Relaxed structures: P2/c NiWO4(010) on P63mc BeO(11-20)

1 cell of NiWO4(010) on 2 of BeO(11-20), with [001] along [1-100]; the film is strained by −4.1% and −4.8% in the plane and +5.1% along its normal. The learned potential PET-MAD placed the film on the substrate, for up to three pairs of terminations. DFT then relaxed up to 6 Å on each side of the interface, with the rest of the substrate held and the rest of the film rigid, and the same atoms of each slab alone.

The interface (48 Be, 16 Ni, 112 O and 16 W atoms), relaxed in r2SCAN+rVV10:
192
Lattice="0 4.657 0 -8.7324 0 0 0 0 51.84" pbc="T T F"
O -5.976 0.756 6.586
O -1.61 0.756 6.586
O -8.159 3.904 6.587
O -3.793 3.904 6.587
Be -4.474 0.61 6.767
Be -0.107 0.61 6.767
Be -6.658 4.052 6.767
Be -2.291 4.052 6.767
Be -8.73 3.09 7.85
Be -4.364 3.09 7.85
O -8.194 1.551 7.882
Be -6.546 1.57 7.85
O -3.828 1.551 7.882
Be -2.18 1.57 7.85
O -6.012 3.108 7.881
O -1.646 3.108 7.881
O -6.017 0.781 9.24
O -1.651 0.781 9.24
O -8.2 3.877 9.24
O -3.833 3.877 9.24
Be -4.371 0.772 9.255
Be -0.004 0.772 9.255
Be -6.554 3.886 9.256
Be -2.188 3.886 9.256
O -8.2 1.552 10.577
Be -6.55 1.552 10.577
O -3.833 1.552 10.577
Be -2.183 1.552 10.577
O -6.017 3.105 10.577
Be -4.366 3.105 10.577
O -1.65 3.105 10.577
Be 0 3.105 10.577
O -6.017 0.776 11.922
Be -4.366 0.776 11.922
O -1.65 0.776 11.922
Be 0 0.776 11.922
O -8.2 3.881 11.922
Be -6.55 3.881 11.922
O -3.833 3.881 11.922
Be -2.183 3.881 11.922
O -8.2 1.552 13.266
Be -6.55 1.552 13.266
O -3.833 1.552 13.266
Be -2.183 1.552 13.266
O -6.017 3.105 13.266
Be -4.366 3.105 13.266
O -1.65 3.105 13.266
Be 0 3.105 13.266
O -6.017 0.776 14.61
Be -4.366 0.776 14.61
O -1.65 0.776 14.61
Be 0 0.776 14.61
O -8.2 3.881 14.61
Be -6.55 3.881 14.61
O -3.833 3.881 14.61
Be -2.183 3.881 14.61
O -8.2 1.552 15.955
Be -6.55 1.552 15.955
O -3.833 1.552 15.955
Be -2.183 1.552 15.955
O -6.017 3.105 15.955
Be -4.366 3.105 15.955
O -1.65 3.105 15.955
Be 0 3.105 15.955
O -6.014 0.773 17.291
Be -4.366 0.78 17.3
O -1.648 0.773 17.291
Be 0.001 0.78 17.3
O -8.199 3.886 17.297
Be -6.551 3.879 17.299
O -3.833 3.886 17.297
Be -2.184 3.879 17.299
O -8.196 1.566 18.639
Be -6.549 1.55 18.618
O -3.83 1.566 18.639
Be -2.183 1.55 18.618
O -6.02 3.098 18.64
Be -4.37 3.119 18.64
O -1.653 3.098 18.64
Be -0.003 3.119 18.64
O -5.995 0.743 19.957
O -1.629 0.743 19.957
Be -8.714 0.807 20.02
Be -4.348 0.807 20.02
O -8.209 3.921 19.99
Be -6.568 3.863 20.01
O -3.842 3.921 19.99
Be -2.202 3.863 20.01
Be -6.562 1.553 21.162
Be -2.196 1.553 21.162
O -8.139 1.668 21.297
O -3.773 1.668 21.297
O -6.027 3.049 21.301
O -1.66 3.049 21.301
Be -4.448 3.111 21.258
Be -0.082 3.111 21.258
O -8.371 3.952 22.735
O -4.005 3.952 22.735
O -6.11 0.911 22.756
O -1.744 0.912 22.756
Ni -7.147 2.525 23.08
Ni -2.781 2.525 23.08
W -5.001 0.176 23.944
W -0.634 0.175 23.944
O -8.339 1.66 24.423
O -3.973 1.66 24.423
O -6.036 3.35 24.471
O -1.67 3.35 24.471
O -6.01 1.002 25.627
O -1.644 1.002 25.627
O -8.341 4.013 25.619
O -3.975 4.013 25.619
W -4.994 2.509 26.096
W -0.628 2.509 26.096
Ni -7.173 0.177 27.046
Ni -2.807 0.177 27.046
O -8.221 1.785 27.273
O -3.855 1.785 27.273
O -6.116 3.231 27.288
O -1.749 3.231 27.288
O -6.087 0.847 28.671
O -1.72 0.847 28.671
O -8.258 4.165 28.672
O -3.892 4.165 28.672
Ni -7.171 2.508 28.89
Ni -2.805 2.508 28.89
W -4.989 0.178 29.905
W -0.623 0.178 29.905
O -8.331 1.702 30.327
O -3.965 1.702 30.327
O -6.016 3.315 30.331
O -1.65 3.315 30.331
O -6.014 0.984 31.555
O -1.648 0.984 31.555
O -8.332 4.031 31.555
O -3.966 4.031 31.555
W -4.989 2.506 31.978
W -0.623 2.506 31.978
Ni -7.172 0.178 32.994
Ni -2.806 0.178 32.994
O -8.261 1.835 33.213
O -3.895 1.835 33.213
O -6.085 3.175 33.213
O -1.718 3.175 33.213
O -6.087 0.847 34.594
O -1.72 0.847 34.594
O -8.258 4.165 34.595
O -3.892 4.165 34.595
Ni -7.171 2.508 34.813
Ni -2.805 2.508 34.813
W -4.989 0.178 35.828
W -0.623 0.178 35.828
O -8.331 1.702 36.25
O -3.965 1.702 36.25
O -6.016 3.315 36.254
O -1.65 3.315 36.253
O -6.014 0.984 37.478
O -1.648 0.984 37.478
O -8.332 4.031 37.478
O -3.966 4.031 37.478
W -4.989 2.506 37.901
W -0.623 2.506 37.901
Ni -7.172 0.178 38.916
Ni -2.806 0.178 38.916
O -8.261 1.835 39.136
O -3.895 1.835 39.136
O -6.085 3.175 39.136
O -1.718 3.175 39.136
O -6.112 0.893 40.592
O -1.746 0.892 40.592
O -8.235 4.119 40.592
O -3.868 4.119 40.593
Ni -7.172 2.507 40.857
Ni -2.806 2.506 40.857
W -4.99 0.178 41.77
W -0.624 0.178 41.771
O -8.345 1.657 42.271
O -3.979 1.658 42.271
O -6.002 3.357 42.273
O -1.637 3.358 42.273
O -6.003 1.052 43.456
O -1.637 1.052 43.457
O -8.344 3.963 43.458
O -3.977 3.962 43.456
W -4.99 2.506 44.019
W -0.624 2.506 44.019
Ni -7.172 0.178 44.685
Ni -2.806 0.178 44.685
O -8.304 1.661 45.172
O -3.938 1.661 45.173
O -6.04 3.352 45.174
O -1.673 3.353 45.176

The strained slab of P2/c NiWO4(010) alone (16 Ni, 64 O and 16 W atoms), relaxed in r2SCAN+rVV10:
96
Lattice="0 4.657 0 -8.7324 0 0 0 0 35.84" pbc="T T F"
O -6.051 1.034 6.755
O -1.686 1.033 6.755
O -8.275 3.995 6.755
O -3.909 3.995 6.755
Ni -7.163 2.514 7.134
Ni -2.797 2.514 7.134
W -4.98 0.186 7.894
W -0.615 0.186 7.894
O -8.313 1.669 8.422
O -3.946 1.669 8.423
O -6.014 3.36 8.422
O -1.649 3.36 8.423
O -5.985 1.01 9.618
O -1.62 1.01 9.618
O -8.341 4.018 9.618
O -3.974 4.019 9.618
W -4.979 2.514 10.096
W -0.614 2.514 10.096
Ni -7.163 0.185 11.042
Ni -2.797 0.185 11.042
O -8.215 1.791 11.278
O -3.847 1.792 11.277
O -6.111 3.236 11.278
O -1.747 3.235 11.277
O -6.078 0.853 12.687
O -1.712 0.853 12.687
O -8.249 4.171 12.688
O -3.883 4.171 12.688
Ni -7.162 2.514 12.907
Ni -2.796 2.514 12.907
W -4.98 0.185 13.921
W -0.614 0.185 13.921
O -8.322 1.708 14.343
O -3.956 1.708 14.343
O -6.007 3.321 14.347
O -1.641 3.321 14.347
O -6.005 0.99 15.571
O -1.639 0.99 15.571
O -8.323 4.037 15.572
O -3.957 4.037 15.572
W -4.98 2.513 15.994
W -0.614 2.513 15.994
Ni -7.163 0.185 17.01
Ni -2.797 0.185 17.01
O -8.252 1.842 17.229
O -3.886 1.842 17.229
O -6.076 3.181 17.23
O -1.709 3.181 17.23
O -6.078 0.853 18.61
O -1.712 0.853 18.61
O -8.249 4.171 18.611
O -3.883 4.171 18.611
Ni -7.162 2.514 18.83
Ni -2.796 2.514 18.83
W -4.98 0.185 19.844
W -0.614 0.185 19.844
O -8.322 1.708 20.266
O -3.956 1.708 20.266
O -6.007 3.321 20.27
O -1.641 3.321 20.27
O -6.005 0.99 21.494
O -1.639 0.99 21.494
O -8.323 4.037 21.495
O -3.957 4.037 21.495
W -4.98 2.513 21.917
W -0.614 2.513 21.917
Ni -7.163 0.185 22.933
Ni -2.797 0.185 22.933
O -8.252 1.842 23.152
O -3.886 1.842 23.152
O -6.076 3.181 23.153
O -1.709 3.181 23.153
O -6.103 0.899 24.608
O -1.737 0.899 24.609
O -8.226 4.125 24.608
O -3.86 4.125 24.609
Ni -7.163 2.513 24.873
Ni -2.797 2.513 24.873
W -4.981 0.184 25.787
W -0.615 0.184 25.787
O -8.336 1.663 26.287
O -3.97 1.664 26.287
O -5.993 3.364 26.289
O -1.628 3.364 26.29
O -5.994 1.059 27.472
O -1.628 1.058 27.473
O -8.335 3.969 27.474
O -3.968 3.968 27.473
W -4.981 2.513 28.035
W -0.615 2.513 28.035
Ni -7.163 0.185 28.702
Ni -2.797 0.184 28.701
O -8.296 1.668 29.189
O -3.929 1.667 29.189
O -6.031 3.359 29.191
O -1.664 3.359 29.192
